Relaxed crystal structures

Li2Rh3B2 (Pbam), relaxed in r2SCAN:
{"group": "Pbam", "cell": {"a": 5.754, "b": 9.461, "c": 2.828}, "sites": [["Li", "4g", 0.161, 0.4256, 0], ["Rh", "2b", 0, 0, 0.5], ["Rh", "4h", 0.1664, 0.7215, 0.5], ["B", "4g", 0.0631, 0.1688, 0]]}

LiRh2Si2 (P4/mbm), relaxed in r2SCAN:
{"group": "P4/mbm", "cell": {"a": 6.988, "c": 2.737}, "sites": [["Li", "2a", 0, 0, 0], ["Rh", "4h", 0.1496, 0.6496, 0.5], ["Si", "4g", 0.3548, 0.8548, 0]]}

LiRh2Ge2 (P4/mbm), relaxed in r2SCAN:
{"group": "P4/mbm", "cell": {"a": 7.167, "c": 2.836}, "sites": [["Li", "2a", 0, 0, 0], ["Rh", "4h", 0.1464, 0.6464, 0.5], ["Ge", "4g", 0.35, 0.85, 0]]}

Li5Rh6B4 (P4/mmm), relaxed in r2SCAN:
{"group": "P4/mmm", "cell": {"a": 7.779, "c": 2.822}, "sites": [["Li", "1a", 0, 0, 0], ["Li", "4n", 0.2599, 0.5, 0], ["Rh", "2e", 0, 0.5, 0.5], ["Rh", "4k", 0.1948, 0.1948, 0.5], ["B", "4l", 0.289, 0, 0]]}

Li7Rh7B4 (Cmmm), relaxed in r2SCAN:
{"group": "Cmmm", "cell": {"a": 20.22, "b": 2.831, "c": 7.747}, "sites": [["Li", "2a", 0, 0, 0], ["Li", "4h", 0.0987, 0, 0.5], ["Li", "8o", 0.1877, 0, 0.2646], ["Rh", "8o", 0.4257, 0, 0.1934], ["Rh", "2c", 0.5, 0, 0.5], ["Rh", "4g", 0.3073, 0, 0], ["B", "4k", 0, 0, 0.2879], ["B", "4g", 0.1159, 0, 0]]}

Li7Rh7B4 (Cmmm), relaxed in PBEsol:
{"group": "Cmmm", "cell": {"a": 20.123, "b": 2.812, "c": 7.709}, "sites": [["Li", "2a", 0, 0, 0], ["Li", "4h", 0.0996, 0, 0.5], ["Li", "8o", 0.1885, 0, 0.2671], ["Rh", "8o", 0.4253, 0, 0.194], ["Rh", "2c", 0.5, 0, 0.5], ["Rh", "4g", 0.307, 0, 0], ["B", "4k", 0, 0, 0.2875], ["B", "4g", 0.1154, 0, 0]]}

Li7Rh5Ir2B4 (Cmmm), relaxed in r2SCAN:
{"group": "Cmmm", "cell": {"a": 20.178, "b": 2.835, "c": 7.762}, "sites": [["Li", "2a", 0, 0, 0], ["Li", "4h", 0.0986, 0, 0.5], ["Li", "8o", 0.1879, 0, 0.2677], ["Rh", "8o", 0.4258, 0, 0.1939], ["Rh", "2c", 0.5, 0, 0.5], ["Ir", "4g", 0.3065, 0, 0], ["B", "4k", 0, 0, 0.2885], ["B", "4g", 0.1157, 0, 0]]}

Li7Ni2Rh5B4 (Cmmm), relaxed in r2SCAN:
{"group": "Cmmm", "cell": {"a": 19.441, "b": 2.809, "c": 7.725}, "sites": [["Li", "2a", 0, 0, 0], ["Li", "4h", 0.1033, 0, 0.5], ["Li", "8o", 0.1903, 0, 0.2582], ["Rh", "8o", 0.4224, 0, 0.1903], ["Rh", "2c", 0.5, 0, 0.5], ["Ni", "4g", 0.3042, 0, 0], ["B", "4k", 0, 0, 0.2884], ["B", "4g", 0.1222, 0, 0]]}

Li2NiRhB (Cm), relaxed in r2SCAN:
{"group": "Cm", "cell": {"a": 19.241, "b": 2.792, "c": 13.872, "beta": 136.6}, "sites": [["Li", "2a", 0, 0, 0], ["Li", "2a", 0.103, 0, 0.8246], ["Li", "2a", 0.9055, 0, 0.604], ["Li", "2a", 0.9075, 0, 0.202], ["Li", "2a", 0.1005, 0, 0.3815], ["Li", "2a", 0.7016, 0, 0.7867], ["Li", "2a", 0.7046, 0, 0.615], ["Li", "2a", 0.3077, 0, 0.276], ["Rh", "2a", 0.6541, 0, 0.1566], ["Rh", "2a", 0.5016, 0, 0.1541], ["Rh", "2a", 0.5038, 0, 0.8511], ["Rh", "2a", 0.3436, 0, 0.8431], ["Ni", "2a", 0.7135, 0, 0.0351], ["Ni", "2a", 0.3011, 0, -0.0066], ["Ni", "2a", 0.7092, 0, 0.393], ["Ni", "2a", 0.3038, 0, 0.6102], ["B", "2a", 0.129, 0, 0.0132], ["B", "2a", 0.8762, 0, -0.0035], ["B", "2a", 0.1265, 0, 0.2462], ["B", "2a", 0.879, 0, 0.7575]]}

Li9Rh7B4 (Cmmm), relaxed in r2SCAN:
{"group": "Cmmm", "cell": {"a": 20.165, "b": 2.878, "c": 7.94}, "sites": [["Li", "2a", 0, 0, 0], ["Li", "4h", 0.0926, 0, 0.5], ["Li", "8o", 0.1881, 0, 0.2388], ["Li", "4h", 0.3072, 0, 0.5], ["Rh", "8o", 0.4254, 0, 0.1972], ["Rh", "2c", 0.5, 0, 0.5], ["Rh", "4g", 0.3086, 0, 0], ["B", "4k", 0, 0, 0.2886], ["B", "4g", 0.1146, 0, 0]]}

Li8Ni2Rh5B4 (Amm2), relaxed in r2SCAN:
{"group": "Amm2", "cell": {"a": 7.899, "b": 2.819, "c": 19.4}, "sites": [["Li", "2a", 0, 0, 0], ["Li", "2b", 0.5, 0, 0.1089], ["Li", "2b", 0.5, 0, 0.9005], ["Li", "4c", 0.2459, 0, 0.1886], ["Li", "4c", 0.2347, 0, 0.8119], ["Li", "2b", 0.5, 0, 0.2761], ["Rh", "4c", 0.1934, 0, 0.4234], ["Rh", "4c", 0.1871, 0, 0.5768], ["Rh", "2b", 0.5, 0, 0.5038], ["Ni", "2a", 0, 0, 0.3067], ["Ni", "2a", 0, 0, 0.6958], ["B", "4c", 0.2905, 0, 0.0011], ["B", "2a", 0, 0, 0.1214], ["B", "2a", 0, 0, 0.8813]]}

Li7Rh5Cu2B4 (Cmmm), relaxed in r2SCAN:
{"group": "Cmmm", "cell": {"a": 19.549, "b": 2.826, "c": 7.738}, "sites": [["Li", "2a", 0, 0, 0], ["Li", "4h", 0.1023, 0, 0.5], ["Li", "8o", 0.1899, 0, 0.2677], ["Rh", "8o", 0.4223, 0, 0.1906], ["Rh", "2c", 0.5, 0, 0.5], ["Cu", "4g", 0.3028, 0, 0], ["B", "4k", 0, 0, 0.2892], ["B", "4g", 0.1176, 0, 0]]}

Li7Rh5Ir2B4 (Amm2), relaxed in r2SCAN:
{"group": "Amm2", "cell": {"a": 7.758, "b": 2.839, "c": 20.217}, "sites": [["Li", "2a", 0, 0, 0], ["Li", "2b", 0.5, 0, 0.1015], ["Li", "2b", 0.5, 0, 0.9018], ["Li", "4c", 0.263, 0, 0.1891], ["Li", "4c", 0.2669, 0, 0.813], ["Rh", "4c", 0.1935, 0, 0.4262], ["Rh", "4c", 0.192, 0, 0.5751], ["Ir", "2b", 0.5, 0, 0.5016], ["Ir", "2a", 0, 0, 0.3067], ["Rh", "2a", 0, 0, 0.6933], ["B", "4c", 0.2889, 0, 0.0003], ["B", "2a", 0, 0, 0.1157], ["B", "2a", 0, 0, 0.8837]]}

Li7Rh6IrB4 (Cmmm), relaxed in r2SCAN:
{"group": "Cmmm", "cell": {"a": 20.243, "b": 2.836, "c": 7.752}, "sites": [["Li", "2a", 0, 0, 0], ["Li", "4h", 0.0999, 0, 0.5], ["Li", "8o", 0.1879, 0, 0.2635], ["Rh", "8o", 0.4254, 0, 0.1926], ["Ir", "2c", 0.5, 0, 0.5], ["Rh", "4g", 0.3072, 0, 0], ["B", "4k", 0, 0, 0.2886], ["B", "4g", 0.1159, 0, 0]]}

Li7Ni2Rh5B4 (Amm2), relaxed in r2SCAN:
{"group": "Amm2", "cell": {"a": 7.488, "b": 2.816, "c": 19.831}, "sites": [["Li", "2a", 0, 0, 0], ["Li", "2b", 0.5, 0, 0.0961], ["Li", "2b", 0.5, 0, 0.9011], ["Li", "4c", 0.2744, 0, 0.1889], ["Li", "4c", 0.2645, 0, 0.81], ["Rh", "4c", 0.1986, 0, 0.4245], ["Rh", "4c", 0.1998, 0, 0.5746], ["Ni", "2b", 0.5, 0, 0.4989], ["Ni", "2a", 0, 0, 0.3101], ["Rh", "2a", 0, 0, 0.6978], ["B", "4c", 0.2988, 0, -0.0002], ["B", "2a", 0, 0, 0.1199], ["B", "2a", 0, 0, 0.8808]]}

Li7Ni2Rh5B4 (C2/m), relaxed in r2SCAN:
{"group": "C2/m", "cell": {"a": 19.917, "b": 2.804, "c": 7.672, "beta": 83.51}, "sites": [["Li", "2a", 0, 0, 0], ["Li", "4i", 0.0997, 0, 0.4898], ["Li", "4i", 0.1859, 0, 0.2309], ["Li", "4i", 0.1938, 0, 0.6905], ["Ni", "4i", 0.5705, 0, 0.1716], ["Rh", "4i", 0.4264, 0, 0.2053], ["Rh", "2d", 0, 0.5, 0.5], ["Rh", "4i", 0.3074, 0, 1.0341], ["B", "4i", 0.001, 0, 0.2858], ["B", "4i", 0.1159, 0, -0.0218]]}
